Relaxed crystal structures

ZrRuAs (P-62m), relaxed in r2SCAN+rVV10:
{"group": "P-62m", "cell": {"a": 6.573, "c": 3.915}, "sites": [["Zr", "3f", 0.4182, 0, 0], ["Ru", "3g", 0.7559, 0, 0.5], ["As", "1a", 0, 0, 0], ["As", "2d", "1/3", "2/3", 0.5]]}

ZrRuSi (P-62m), relaxed in r2SCAN+rVV10:
{"group": "P-62m", "cell": {"a": 6.663, "c": 3.692}, "sites": [["Zr", "3f", 0.4145, 0, 0], ["Ru", "3g", 0.7557, 0, 0.5], ["Si", "1a", 0, 0, 0], ["Si", "2d", "1/3", "2/3", 0.5]]}

ZrIrSn (P-62m), relaxed in r2SCAN+rVV10:
{"group": "P-62m", "cell": {"a": 7.296, "c": 3.728}, "sites": [["Zr", "3f", 0.3958, 0, 0], ["Sn", "3g", 0.7335, 0, 0.5], ["Ir", "1a", 0, 0, 0], ["Ir", "2d", "1/3", "2/3", 0.5]]}

ZrCoSn (P-62m), relaxed in r2SCAN+rVV10:
{"group": "P-62m", "cell": {"a": 7.118, "c": 3.582}, "sites": [["Zr", "3f", 0.3948, 0, 0], ["Sn", "3g", 0.736, 0, 0.5], ["Co", "1a", 0, 0, 0], ["Co", "2d", "1/3", "2/3", 0.5]]}

ZrNiAl (P-62m), relaxed in r2SCAN+rVV10:
{"group": "P-62m", "cell": {"a": 6.868, "c": 3.465}, "sites": [["Zr", "3f", 0.4093, 0, 0], ["Al", "3g", 0.752, 0, 0.5], ["Ni", "1a", 0, 0, 0], ["Ni", "2d", "1/3", "2/3", 0.5]]}

ZrNiGa (P-62m), relaxed in r2SCAN+rVV10:
{"group": "P-62m", "cell": {"a": 6.83, "c": 3.431}, "sites": [["Zr", "3f", 0.4033, 0, 0], ["Ga", "3g", 0.7417, 0, 0.5], ["Ni", "1a", 0, 0, 0], ["Ni", "2d", "1/3", "2/3", 0.5]]}

ZrNiIn (P-62m), relaxed in r2SCAN+rVV10:
{"group": "P-62m", "cell": {"a": 7.176, "c": 3.527}, "sites": [["Zr", "3f", 0.4031, 0, 0], ["In", "3g", 0.7377, 0, 0.5], ["Ni", "1a", 0, 0, 0], ["Ni", "2d", "1/3", "2/3", 0.5]]}

ZrRhPb (P-62m), relaxed in r2SCAN+rVV10:
{"group": "P-62m", "cell": {"a": 7.475, "c": 3.64}, "sites": [["Zr", "3f", 0.3956, 0, 0], ["Pb", "3g", 0.7286, 0, 0.5], ["Rh", "1a", 0, 0, 0], ["Rh", "2d", "1/3", "2/3", 0.5]]}

ZrPdIn (P-62m), relaxed in r2SCAN+rVV10:
{"group": "P-62m", "cell": {"a": 7.501, "c": 3.549}, "sites": [["Zr", "3f", 0.3981, 0, 0], ["In", "3g", 0.7307, 0, 0.5], ["Pd", "1a", 0, 0, 0], ["Pd", "2d", "1/3", "2/3", 0.5]]}
